Relaxed structures from a DFT study of interstitial H in amorphous In-Ga oxide (In:Ga = 3:1)

They can include metastable forms and reference structures, such as a clean host or a free molecule. Learned potentials proposed many of the starting structures, and made any amorphous part.

A periodic cell (Ga18HIn54O108, charge -1), relaxed in r2SCAN:
181
Lattice="13.2113 0 0 0 13.2113 0 0 0 13.2113" pbc="T T T"
In 11.117 7.029 0.026
In 5.045 2.656 0.095
In 6.239 7.63 0.177
O 12.363 11.568 0.232
O 1.768 11.942 0.222
O 11.612 1.156 0.433
O 0.997 1.422 0.59
O 3.03 3.61 0.564
O 9.584 3.661 0.648
In 8.514 9.994 0.641
In 7.777 0.471 0.727
O 12.025 8.928 0.694
In 5.431 11.158 0.761
O 7.638 6.068 0.919
In 0.595 10.32 1.149
In 2.72 0.288 1.228
O 12.289 5.506 1.184
O 5.831 4.06 1.372
O 1.687 6.964 1.357
In 3.308 8.32 1.409
In 10.857 12.423 1.36
O 7.314 11.719 1.546
Ga 12.86 1.728 1.853
O 5.028 7.062 1.85
O 7.583 8.469 1.851
O 6.616 1.607 2.031
O 10.206 7.087 1.979
O 4.828 9.674 1.993
O 4.391 12.451 2.132
O 9.267 0.24 2.233
Ga 2.637 3.445 2.307
In 10.715 4.645 2.292
Ga 0.337 6.24 2.317
O 9.762 10.619 2.297
Ga 5.064 5.35 2.445
Ga 8.451 6.733 2.464
O 2.186 9.88 2.547
O 3.618 1.833 2.708
In 11.144 9.011 2.657
O 12.186 0.204 2.841
O 11.642 2.813 2.793
O 1.072 2.644 3.029
In 7.271 3.386 2.974
O 3.394 4.917 3.077
O 8.814 4.861 3.138
O 12.765 10.379 3.076
O 12.788 7.678 3.228
O 1.768 12.803 3.193
Ga 8.502 11.86 3.291
In 5.409 0.62 3.443
In 6.204 8.933 3.378
In 3.317 11.309 3.699
O 0.779 5.297 3.839
O 6.161 4.949 3.888
In 10.571 1.143 3.994
In 1.08 8.94 4.141
O 8.182 7.296 4.23
O 2.903 7.855 4.237
In 13.207 12.073 4.151
In 2.325 1.299 4.315
O 8.798 2.366 4.257
O 7.082 12.73 4.335
O 11.282 5.058 4.415
O 7.852 10.094 4.487
O 9.854 12.36 4.482
In 12.981 3.585 4.604
O 10.703 8.683 4.711
O 4.914 10.405 4.723
O 5.976 2.212 4.804
In 2.558 5.841 4.83
O 5.664 7.685 4.906
O 3.897 0.017 4.984
In 11.921 6.964 5.064
Ga 8.941 8.696 5.154
O 1.477 10.823 5.212
In 9.709 3.967 5.411
In 6.88 6.14 5.489
O 11.399 2.481 5.555
O 3.077 3.831 5.574
In 7.685 1.216 5.73
O 12.183 12.893 5.718
O 1.091 1.979 5.772
Ga 4.84 3.265 5.805
O 0.538 7.682 5.776
In 4.162 8.654 5.829
In 6.669 11.156 5.931
O 8.714 5.541 6.494
In 10.286 12.045 6.457
O 0.498 4.432 6.583
O 5.838 4.57 6.594
O 3.246 6.667 6.74
O 9.361 0.609 6.83
O 6.338 13.089 6.943
In 12.741 1.19 7.032
O 8.487 2.908 6.978
O 11.319 6.326 6.97
O 8.91 8.382 6.999
In 4.276 0.15 7.11
Ga 1.957 3.278 7.123
O 4.189 2.176 7.232
O 5.708 9.764 7.283
In 1.399 10.935 7.317
O 3.015 9.319 7.411
O 8.333 11.228 7.447
In 1.574 7.807 7.571
O 6.388 6.832 7.663
Ga 12.629 5.309 7.763
Ga 9.734 6.859 7.758
O 11.258 10.906 7.806
O 3.231 11.812 7.794
In 4.609 5.681 8.004
In 7.656 4.484 8.107
O 0.48 12.675 8.202
Ga 9.587 1.84 8.267
O 0.367 9.401 8.305
O 1.041 2.106 8.388
Ga 6.567 8.482 8.364
O 11.413 1.731 8.531
O 2.979 4.239 8.509
In 9.618 9.831 8.587
Ga 4.203 10.371 8.648
O 0.511 6.433 8.734
In 7.25 12.623 8.829
O 11.785 4.424 9.07
O 5.905 4.287 9.207
O 8.883 5.962 9.192
In 4.407 2.697 9.328
O 10.575 7.947 9.276
O 5.389 11.666 9.433
Ga 1.579 0.419 9.525
O 8.805 0.66 9.524
O 8.823 3.237 9.542
O 3.388 0.829 9.642
O 7.868 9.034 9.603
In 12.399 11.457 9.583
O 6.045 1.292 9.719
O 5.281 8.829 9.702
In 12.721 8.118 9.863
In 12.736 2.731 9.971
O 4.141 6.309 10.032
In 2.082 5.501 10.115
O 3.144 9.88 10.137
In 10.201 4.609 10.342
O 10.302 10.74 10.341
O 1.908 7.612 10.476
Ga 3.762 8.128 10.715
O 1.203 12.124 10.655
In 8.785 7.501 10.813
In 7.628 2.037 10.903
O 1.023 3.975 10.909
In 6.341 10.316 10.86
O 7.578 11.982 10.868
O 11.699 12.986 10.903
O 0.834 1.41 11.005
O 12.83 9.88 10.963
In 4.85 0.088 11.092
In 5.665 5.17 11.093
In 9.627 12.611 11.078
O 11.208 3.127 11.421
O 4.312 3.501 11.359
O 6.89 6.79 11.541
O 12.519 7.017 11.685
In 2.402 10.824 11.753
O 7.206 3.878 11.964
O 9.676 5.821 11.989
O 4.577 11.47 12.118
In 2.114 2.71 12.157
H 2.227 5.708 12.209
In 11.203 10.101 12.219
In 0.06 13.16 12.333
O 9.047 1.199 12.351
O 6.313 1.082 12.48
In 1.229 7.222 12.505
O 4.267 7.993 12.528
O 9.628 8.588 12.476
O 3.606 1.121 12.668
O 6.704 9.681 12.796
Ga 10.46 2.332 12.858
Ga 8.367 4.839 13.023
O 9.681 11.555 12.966
O 1.843 9.208 13.051

A periodic cell (Ga18HIn54O108, charge -1), relaxed in HSE06:
181
Lattice="13.2113 0 0 0 13.2113 0 0 0 13.2113" pbc="T T T"
In 11.12 7.049 0.022
In 5.008 2.695 0.053
In 6.238 7.637 0.171
O 12.374 11.567 0.241
O 1.789 11.927 0.252
O 11.607 1.15 0.431
O 0.991 1.396 0.595
O 2.989 3.606 0.56
O 9.608 3.671 0.618
In 8.516 9.994 0.643
In 7.763 0.498 0.742
O 12.021 8.945 0.693
In 5.442 11.155 0.775
O 7.638 6.072 0.901
In 2.727 0.28 1.233
O 12.279 5.532 1.2
In 0.604 10.318 1.157
In 10.858 12.419 1.347
O 5.819 4.026 1.368
O 1.681 6.981 1.35
In 3.313 8.32 1.376
O 7.319 11.739 1.525
O 5.003 7.032 1.803
O 7.567 8.475 1.845
Ga 12.856 1.71 1.853
O 10.195 7.127 1.955
O 4.842 9.654 1.979
O 6.662 1.6 2.101
O 4.394 12.445 2.148
O 9.278 0.237 2.222
Ga 2.634 3.431 2.31
In 10.726 4.634 2.279
Ga 0.343 6.251 2.325
O 9.757 10.628 2.302
Ga 5.067 5.336 2.426
Ga 8.455 6.734 2.446
O 2.193 9.858 2.558
O 3.598 1.815 2.712
In 11.151 9.017 2.651
O 12.175 0.198 2.847
O 11.641 2.809 2.773
O 1.065 2.638 3.032
In 7.287 3.4 2.966
O 3.413 4.885 3.091
O 8.831 4.862 3.086
O 12.774 10.377 3.076
O 12.791 7.679 3.237
O 1.759 12.79 3.208
Ga 8.517 11.883 3.29
In 6.208 8.942 3.382
In 5.41 0.622 3.454
In 3.309 11.301 3.697
O 0.796 5.291 3.84
O 6.191 4.96 3.854
In 10.556 1.167 3.952
O 8.167 7.288 4.214
In 1.079 8.935 4.152
In 13.198 12.064 4.156
In 2.305 1.285 4.308
O 8.798 2.385 4.265
O 2.881 7.84 4.289
O 7.088 12.722 4.34
O 11.284 5.049 4.412
O 7.845 10.082 4.497
O 9.856 12.398 4.493
In 12.983 3.587 4.606
O 10.689 8.661 4.684
O 4.904 10.405 4.722
O 5.964 2.187 4.844
In 2.579 5.82 4.829
O 5.656 7.689 4.892
O 3.887 0.021 4.971
In 11.906 6.963 5.06
Ga 8.935 8.677 5.142
O 1.471 10.817 5.222
In 9.726 3.957 5.424
O 11.403 2.464 5.521
In 6.867 6.139 5.474
O 3.081 3.825 5.609
In 7.693 1.213 5.725
O 1.093 1.976 5.77
Ga 4.835 3.239 5.847
O 0.489 7.716 5.787
In 4.166 8.655 5.831
O 12.222 12.852 5.758
In 6.685 11.145 5.938
O 8.696 5.528 6.474
In 10.292 12.065 6.46
O 0.479 4.418 6.598
O 5.825 4.579 6.577
O 3.231 6.656 6.748
O 9.331 0.594 6.854
O 6.342 13.071 6.944
In 12.757 1.178 7.034
O 8.509 2.906 6.976
O 11.303 6.3 6.958
O 8.93 8.376 6.984
In 4.291 0.131 7.062
Ga 1.944 3.284 7.137
O 4.203 2.143 7.265
O 5.707 9.772 7.284
In 1.409 10.94 7.322
O 3.024 9.321 7.411
In 1.569 7.817 7.545
O 8.329 11.225 7.455
O 6.362 6.847 7.644
Ga 12.629 5.324 7.772
Ga 9.735 6.861 7.756
O 11.232 10.919 7.813
O 3.234 11.83 7.801
In 4.606 5.679 7.996
In 7.665 4.474 8.088
O 0.488 12.659 8.243
Ga 9.586 1.83 8.276
O 0.384 9.405 8.299
O 1.037 2.096 8.387
Ga 6.55 8.483 8.367
O 11.418 1.748 8.506
O 2.987 4.233 8.518
In 9.607 9.83 8.582
O 0.515 6.455 8.727
Ga 4.201 10.383 8.658
In 7.248 12.619 8.832
O 11.799 4.447 9.094
O 5.914 4.284 9.177
O 8.886 5.953 9.178
In 4.407 2.693 9.344
O 10.575 7.947 9.262
O 5.394 11.666 9.446
O 8.795 0.657 9.537
O 8.823 3.229 9.533
Ga 1.576 0.415 9.56
O 7.867 9.016 9.591
In 12.372 11.46 9.576
O 3.368 0.861 9.725
O 5.283 8.844 9.71
O 6.041 1.294 9.752
In 12.717 8.124 9.848
In 12.739 2.747 9.957
O 4.159 6.308 10.025
In 2.103 5.505 10.121
O 3.157 9.894 10.157
In 10.191 4.597 10.333
O 10.275 10.734 10.338
O 1.928 7.603 10.478
Ga 3.767 8.132 10.714
O 1.213 12.136 10.708
In 8.792 7.503 10.805
In 7.631 2.039 10.91
O 1.06 3.959 10.889
O 12.796 9.885 10.929
In 6.343 10.32 10.863
O 7.576 11.976 10.861
O 11.681 12.95 10.915
O 0.784 1.413 11.012
In 4.852 0.105 11.115
In 5.707 5.179 11.053
In 9.61 12.593 11.083
O 11.198 3.112 11.399
O 4.354 3.536 11.355
O 6.898 6.8 11.54
O 12.524 7.056 11.69
In 2.427 10.837 11.772
O 7.249 3.901 11.928
O 9.693 5.832 11.966
O 4.589 11.502 12.145
In 2.069 2.684 12.177
H 2.212 5.715 12.217
In 11.203 10.103 12.21
In 0.048 13.142 12.331
O 9.036 1.189 12.361
O 6.304 1.121 12.509
In 1.227 7.234 12.497
O 4.277 8.023 12.523
O 9.633 8.592 12.464
O 3.593 1.142 12.683
Ga 10.46 2.322 12.842
O 6.713 9.69 12.792
Ga 8.389 4.855 13.008
O 1.838 9.216 13.046
O 9.697 11.532 12.966

A periodic cell (Ga18HIn54O108, charge -1), relaxed in r2SCAN:
181
Lattice="13.2113 0 0 0 13.2113 0 0 0 13.2113" pbc="T T T"
In 4.983 2.66 0.012
In 10.978 7.036 0.002
In 6.279 7.641 0.189
O 12.437 11.572 0.165
O 1.888 11.968 0.196
O 11.632 1.112 0.399
O 13.117 3.453 0.361
H 12.792 4.368 0.539
O 1.083 1.278 0.606
O 3.036 3.58 0.567
O 12.194 8.831 0.594
In 8.547 10.016 0.636
In 7.785 0.473 0.726
O 9.608 3.666 0.687
In 5.453 11.131 0.766
O 7.691 6.079 0.899
O 1.644 6.918 1.144
In 2.833 0.315 1.193
O 12.213 5.653 1.218
In 0.736 10.51 1.216
O 5.864 4.028 1.305
In 3.325 8.271 1.342
In 10.937 12.437 1.352
O 7.351 11.702 1.542
Ga 12.909 1.97 1.673
O 5.04 7.027 1.83
O 7.587 8.479 1.851
O 10.183 7.186 1.975
O 4.844 9.63 1.967
O 6.659 1.579 2.067
O 9.298 0.22 2.204
O 4.435 12.419 2.151
Ga 2.658 3.433 2.321
In 10.716 4.663 2.336
Ga 0.382 6.288 2.299
O 9.832 10.599 2.262
Ga 5.097 5.312 2.396
Ga 8.448 6.761 2.472
In 11.217 9.005 2.63
O 2.234 9.838 2.585
O 3.646 1.823 2.715
O 12.216 0.247 2.81
O 11.642 2.846 2.801
In 7.299 3.38 2.933
O 1.104 2.642 3.039
O 12.784 10.41 3.018
O 3.427 4.912 3.054
O 8.827 4.894 3.146
O 12.833 7.691 3.244
O 1.797 12.748 3.175
Ga 8.527 11.856 3.28
In 5.411 0.611 3.447
In 6.205 8.93 3.382
In 3.339 11.305 3.724
O 6.205 4.945 3.834
O 0.805 5.294 3.79
In 10.591 1.158 3.901
In 13.201 12.103 4.116
O 8.814 2.363 4.212
O 8.178 7.314 4.235
O 2.902 7.812 4.244
In 1.109 8.937 4.17
In 2.324 1.257 4.288
O 7.085 12.709 4.322
O 11.301 5.07 4.447
O 7.876 10.104 4.476
O 9.882 12.362 4.458
In 13.002 3.58 4.591
O 10.739 8.664 4.693
O 4.93 10.371 4.723
O 5.962 2.21 4.792
In 2.592 5.801 4.816
O 5.656 7.66 4.892
O 3.892 13.208 5.009
In 11.935 6.954 5.12
Ga 8.973 8.709 5.134
O 1.453 10.811 5.214
In 9.717 3.94 5.392
O 11.415 2.455 5.523
In 6.878 6.126 5.464
O 3.076 3.816 5.574
In 7.645 1.195 5.66
O 12.205 12.822 5.736
O 1.123 1.968 5.766
Ga 4.832 3.238 5.819
O 0.538 7.675 5.79
In 4.168 8.621 5.84
In 6.661 11.136 5.937
In 10.283 12.052 6.441
O 8.737 5.544 6.468
O 0.516 4.421 6.598
O 5.816 4.583 6.558
O 3.25 6.622 6.731
O 9.222 0.543 6.813
O 8.435 2.906 6.896
O 6.299 13.05 6.94
In 12.772 1.158 6.957
O 8.961 8.389 6.973
Ga 1.964 3.252 7.14
O 11.376 6.272 7.07
In 4.245 0.127 7.18
O 4.187 2.165 7.244
O 5.693 9.725 7.285
In 1.389 10.888 7.312
O 2.996 9.252 7.417
O 8.321 11.204 7.45
In 1.58 7.72 7.57
O 6.389 6.806 7.684
Ga 9.735 6.852 7.716
O 11.253 10.914 7.802
O 3.232 11.729 7.788
Ga 12.687 5.218 7.873
In 4.577 5.65 8.024
In 7.646 4.495 8.056
Ga 9.459 1.816 8.18
O 0.503 12.644 8.221
O 11.279 1.585 8.329
O 0.363 9.33 8.294
O 0.968 2.062 8.392
Ga 6.53 8.458 8.39
O 2.949 4.179 8.55
In 9.603 9.868 8.591
Ga 4.174 10.3 8.683
O 0.55 6.41 8.837
In 7.235 12.61 8.819
O 11.924 4.246 9.185
O 5.917 4.286 9.162
O 8.908 5.954 9.166
O 10.52 7.982 9.263
In 4.418 2.693 9.364
O 8.836 3.233 9.443
Ga 1.593 0.529 9.525
O 8.798 0.658 9.527
O 5.362 11.634 9.45
O 3.419 0.797 9.565
O 7.862 9.035 9.59
In 12.436 11.48 9.578
O 6.063 1.273 9.708
O 5.24 8.822 9.727
In 12.609 8.086 9.769
In 12.321 2.223 9.975
O 4.11 6.279 10.039
O 3.022 9.744 10.133
In 10.211 4.609 10.283
O 10.437 10.813 10.335
In 2.067 5.269 10.384
O 1.223 12.255 10.7
O 11.772 0.01 10.783
In 8.787 7.501 10.781
Ga 3.72 8.037 10.801
O 7.651 11.912 10.81
In 7.66 2.04 10.889
O 1.933 7.335 10.93
In 6.344 10.3 10.863
O 0.829 1.656 11.017
In 5.753 5.194 11.048
O 12.901 9.813 10.95
In 4.879 0.095 11.108
In 9.664 12.644 11.079
O 4.475 3.56 11.346
O 11.05 3.065 11.389
O 6.903 6.842 11.518
O 12.329 6.977 11.592
In 2.483 10.891 11.713
O 7.338 3.913 11.864
O 9.669 5.81 11.953
O 4.633 11.425 12.092
In 11.268 10.097 12.22
In 0.146 0.023 12.35
In 1.618 3.16 12.336
O 9.076 1.176 12.359
O 9.643 8.627 12.444
O 6.388 1.101 12.456
In 0.769 7.734 12.596
O 4.329 8.004 12.565
O 3.721 1.051 12.651
O 6.75 9.689 12.795
Ga 10.463 2.319 12.919
O 9.764 11.554 12.943
Ga 8.401 4.821 13.023
O 1.933 9.355 13.108

A periodic cell (Ga18HIn54O108, charge -1), relaxed in HSE06:
181
Lattice="13.2113 0 0 0 13.2113 0 0 0 13.2113" pbc="T T T"
In 6.28 7.646 0.186
O 12.445 11.578 0.167
O 1.914 11.938 0.236
O 11.623 1.11 0.399
O 13.093 3.45 0.364
O 1.069 1.257 0.605
O 3 3.565 0.563
H 12.782 4.361 0.559
O 12.182 8.855 0.598
In 8.549 10.017 0.636
In 7.771 0.494 0.737
O 9.626 3.676 0.661
In 5.457 11.127 0.778
O 7.689 6.081 0.885
O 1.641 6.924 1.15
In 2.827 0.308 1.196
O 12.208 5.657 1.231
In 0.731 10.493 1.215
O 5.847 4 1.307
In 3.329 8.277 1.315
In 10.936 12.435 1.34
O 7.35 11.72 1.518
Ga 12.903 1.955 1.673
O 5.008 6.997 1.781
O 7.57 8.482 1.848
O 10.175 7.221 1.947
O 4.854 9.617 1.963
O 6.693 1.575 2.121
O 9.303 0.217 2.192
O 4.434 12.413 2.167
Ga 2.656 3.417 2.322
In 10.723 4.645 2.327
Ga 0.379 6.294 2.309
O 9.82 10.607 2.267
Ga 5.093 5.3 2.384
Ga 8.453 6.764 2.455
In 11.218 9.011 2.625
O 2.233 9.816 2.588
O 3.626 1.804 2.721
O 12.2 0.234 2.814
O 11.641 2.839 2.793
In 7.31 3.393 2.925
O 1.096 2.64 3.04
O 12.786 10.409 3.013
O 3.439 4.879 3.074
O 8.839 4.896 3.1
O 12.834 7.694 3.248
O 1.786 12.734 3.197
Ga 8.538 11.881 3.271
In 6.211 8.944 3.39
In 5.407 0.612 3.453
In 3.332 11.293 3.713
O 6.225 4.952 3.809
O 0.815 5.292 3.797
In 10.587 1.171 3.879
In 13.189 12.091 4.118
O 8.819 2.38 4.215
O 8.168 7.303 4.22
In 1.108 8.931 4.18
In 2.303 1.243 4.282
O 2.884 7.803 4.297
O 7.089 12.704 4.322
O 11.3 5.063 4.441
O 7.865 10.09 4.489
O 9.875 12.394 4.469
In 13.004 3.582 4.596
O 10.723 8.641 4.669
O 4.917 10.373 4.724
O 5.952 2.187 4.823
In 2.605 5.787 4.822
O 5.65 7.666 4.881
O 3.88 0.001 4.996
In 11.921 6.952 5.114
Ga 8.965 8.691 5.125
O 1.441 10.799 5.222
In 9.733 3.932 5.402
In 6.866 6.127 5.449
O 11.421 2.448 5.501
In 7.656 1.191 5.646
O 3.082 3.818 5.616
O 1.122 1.971 5.759
O 0.498 7.695 5.794
In 4.173 8.625 5.845
O 12.229 12.802 5.756
Ga 4.83 3.218 5.852
In 6.672 11.126 5.944
In 10.284 12.07 6.441
O 5.81 4.588 6.544
O 8.719 5.531 6.451
O 0.497 4.411 6.622
O 3.235 6.612 6.747
O 9.199 0.532 6.827
O 8.458 2.901 6.889
O 6.303 13.03 6.939
In 12.79 1.147 6.957
O 8.972 8.384 6.961
In 4.258 0.107 7.125
O 11.354 6.251 7.055
Ga 1.95 3.263 7.155
O 4.21 2.132 7.268
O 5.692 9.729 7.283
In 1.398 10.894 7.317
O 3.006 9.254 7.421
In 1.57 7.732 7.546
O 8.313 11.203 7.458
O 6.368 6.821 7.669
Ga 9.729 6.851 7.712
O 11.223 10.926 7.802
O 3.231 11.748 7.799
Ga 12.679 5.239 7.889
In 7.657 4.481 8.035
In 4.582 5.649 8.015
Ga 9.459 1.804 8.184
O 11.287 1.593 8.311
O 0.376 9.34 8.28
O 0.506 12.628 8.257
O 0.978 2.043 8.385
Ga 6.517 8.462 8.391
O 2.965 4.17 8.563
In 9.588 9.87 8.587
Ga 4.17 10.311 8.693
O 0.524 6.457 8.826
In 7.228 12.606 8.824
O 5.931 4.28 9.133
O 11.92 4.259 9.198
O 8.908 5.947 9.156
O 10.514 7.986 9.252
In 4.434 2.681 9.368
O 8.833 3.224 9.429
O 8.793 0.654 9.534
O 5.365 11.628 9.46
Ga 1.6 0.535 9.556
O 3.415 0.826 9.641
O 7.861 9.022 9.582
In 12.397 11.498 9.566
O 6.069 1.267 9.735
In 12.593 8.114 9.747
O 5.245 8.835 9.733
In 12.308 2.232 9.961
O 4.153 6.277 10.036
O 3.037 9.754 10.159
In 10.193 4.598 10.275
O 10.409 10.816 10.329
In 2.153 5.247 10.41
O 1.249 12.283 10.75
In 8.795 7.507 10.776
Ga 3.742 8.042 10.802
O 7.645 11.91 10.805
O 11.759 13.207 10.783
In 7.668 2.038 10.895
O 1.984 7.293 10.949
O 12.866 9.846 10.904
In 6.343 10.308 10.87
O 0.791 1.676 11.02
In 5.807 5.191 11.011
In 4.886 0.109 11.131
In 9.648 12.632 11.084
O 4.515 3.585 11.332
O 11.025 3.046 11.367
O 6.92 6.841 11.525
O 12.345 7.035 11.597
In 2.499 10.905 11.732
O 7.392 3.934 11.828
O 9.697 5.826 11.936
O 4.649 11.445 12.111
In 11.272 10.101 12.21
In 0.131 0.023 12.345
In 1.57 3.186 12.334
O 9.07 1.161 12.367
O 9.649 8.633 12.433
O 6.395 1.143 12.473
In 0.802 7.705 12.584
O 4.346 8.046 12.563
O 3.751 1.039 12.69
O 6.76 9.692 12.793
Ga 10.459 2.311 12.906
O 9.778 11.537 12.943
Ga 8.428 4.843 13.007
O 1.913 9.349 13.095
In 4.952 2.683 13.202
In 10.992 7.06 13.21

A periodic cell (Ga18In54O108), relaxed in r2SCAN:
180
Lattice="13.2113 0 0 0 13.2113 0 0 0 13.2113" pbc="T T T"
O 12.421 11.586 0.12
In 6.243 7.662 0.212
O 1.893 11.928 0.204
O 11.724 1.298 0.413
O 12.183 8.836 0.542
O 1.128 1.207 0.633
In 7.856 0.358 0.714
In 5.133 2.341 0.714
O 9.457 3.638 0.684
O 3.469 3.675 0.673
In 8.565 10.004 0.656
O 0.787 3.769 0.762
In 5.457 11.047 0.765
O 7.716 6.179 0.866
O 12.007 5.604 1.124
O 1.568 6.888 1.104
In 0.711 10.459 1.165
In 2.827 0.18 1.306
In 3.289 8.195 1.332
In 10.978 12.46 1.361
O 6.125 4.03 1.467
Ga 13.075 2.223 1.577
O 7.357 11.649 1.596
O 4.999 6.893 1.746
O 7.575 8.511 1.889
O 4.892 9.47 1.886
Ga 2.18 3.925 2.038
O 10.148 7.299 1.96
O 6.702 1.497 2.066
Ga 0.213 6.202 2.13
O 9.326 0.223 2.217
O 4.466 12.259 2.174
In 10.633 4.611 2.33
O 9.864 10.611 2.268
Ga 5.036 5.213 2.375
Ga 8.448 6.818 2.464
O 2.25 9.826 2.518
O 3.886 1.653 2.59
In 11.233 9.008 2.63
O 12.196 0.159 2.837
O 11.717 2.865 2.75
In 7.374 3.319 3.038
O 3.344 4.972 3.003
O 12.831 10.367 3.014
O 1.202 2.586 3.075
O 8.753 4.938 3.154
O 12.81 7.618 3.196
O 1.84 12.764 3.232
Ga 8.582 11.811 3.316
In 6.22 8.983 3.413
In 5.48 0.46 3.479
O 0.817 5.159 3.534
In 3.304 11.26 3.767
In 10.645 1.139 3.884
O 5.97 4.798 4.031
In 1.114 8.879 4.076
In 0.028 12.092 4.122
In 2.501 1.38 4.205
O 2.954 7.848 4.175
O 8.889 2.377 4.275
O 8.24 7.302 4.263
O 11.297 5.023 4.444
O 7.153 12.69 4.38
O 7.925 10.111 4.5
O 9.912 12.365 4.491
In 13.042 3.53 4.551
O 10.795 8.673 4.721
O 4.97 10.366 4.701
O 6.036 2.173 4.765
In 2.473 5.857 4.754
O 5.713 7.646 4.886
O 3.93 13.164 4.975
In 11.923 6.918 5.088
Ga 9.023 8.716 5.148
O 1.464 10.721 5.197
Ga 5.032 3.64 5.292
O 3.205 3.868 5.438
O 11.481 2.412 5.518
In 9.803 3.903 5.516
In 6.972 6.168 5.531
O 0.685 7.369 5.629
In 7.676 1.197 5.727
O 1.238 1.893 5.764
In 4.198 8.609 5.813
O 12.275 12.786 5.784
In 6.699 11.139 5.973
O 0.585 4.357 6.511
O 8.794 5.519 6.525
In 10.336 12.068 6.461
O 5.955 4.531 6.623
O 3.323 6.637 6.645
O 9.255 0.539 6.864
In 12.82 1.164 6.969
O 8.482 2.907 6.996
Ga 2.133 3.133 6.996
O 8.972 8.384 6.976
O 6.281 13.093 6.966
In 4.205 0.137 7.083
O 11.442 6.278 7.077
O 3.84 2.119 7.276
O 5.699 9.724 7.273
In 1.378 10.865 7.308
O 3.012 9.255 7.391
In 1.618 7.684 7.458
O 8.3 11.222 7.499
O 6.439 6.811 7.702
Ga 9.773 6.852 7.728
Ga 12.769 5.166 7.802
O 11.25 10.906 7.837
O 3.211 11.75 7.798
In 4.641 5.63 7.912
O 0.335 9.201 8.126
In 7.641 4.478 8.167
O 0.507 12.606 8.244
Ga 9.479 1.81 8.252
O 11.302 1.629 8.358
O 0.944 2.039 8.449
O 2.914 4.284 8.367
Ga 6.512 8.474 8.407
In 9.583 9.869 8.608
Ga 4.16 10.322 8.672
O 0.647 6.36 8.789
In 7.193 12.624 8.843
O 11.99 4.287 9.182
O 8.925 5.955 9.181
O 10.504 7.991 9.232
In 4.258 2.678 9.294
O 5.809 4.243 9.25
O 5.342 11.655 9.456
Ga 1.572 0.537 9.554
O 8.722 0.697 9.556
O 8.834 3.264 9.581
O 7.845 9.035 9.614
In 12.385 11.562 9.596
In 12.575 8.096 9.678
O 5.222 8.894 9.727
O 3.366 0.805 9.77
O 5.961 1.376 9.805
O 4.171 6.421 9.876
In 12.377 2.281 9.999
In 2.266 5.396 10.043
O 2.95 9.729 10.107
In 10.28 4.657 10.312
O 10.393 10.872 10.351
O 1.165 12.303 10.748
O 11.751 0.095 10.798
In 8.681 7.46 10.801
Ga 3.715 8.09 10.795
O 12.86 9.834 10.845
In 6.334 10.338 10.872
O 7.604 11.974 10.857
In 7.578 2.081 10.953
O 3.478 3.893 11.041
O 1.983 7.18 11.015
O 0.888 1.784 11.104
In 5.519 5.204 11.09
In 9.629 12.687 11.089
In 4.861 0.128 11.186
O 11.169 3.172 11.466
O 6.788 6.798 11.52
O 12.255 7.001 11.51
In 2.446 10.894 11.698
O 7.016 3.908 11.953
O 9.547 5.772 11.958
O 4.602 11.44 12.107
In 11.251 10.097 12.185
O 9.07 1.221 12.347
In 0.106 0.082 12.365
O 9.611 8.638 12.408
In 2.185 2.748 12.508
O 4.309 8.013 12.543
O 6.365 1.038 12.568
In 0.698 7.687 12.561
O 3.711 1.149 12.761
O 6.771 9.685 12.782
Ga 10.434 2.375 12.912
Ga 8.221 4.799 13.038
O 1.88 9.309 13.031
O 9.732 11.615 12.97
In 10.891 7.019 13.18
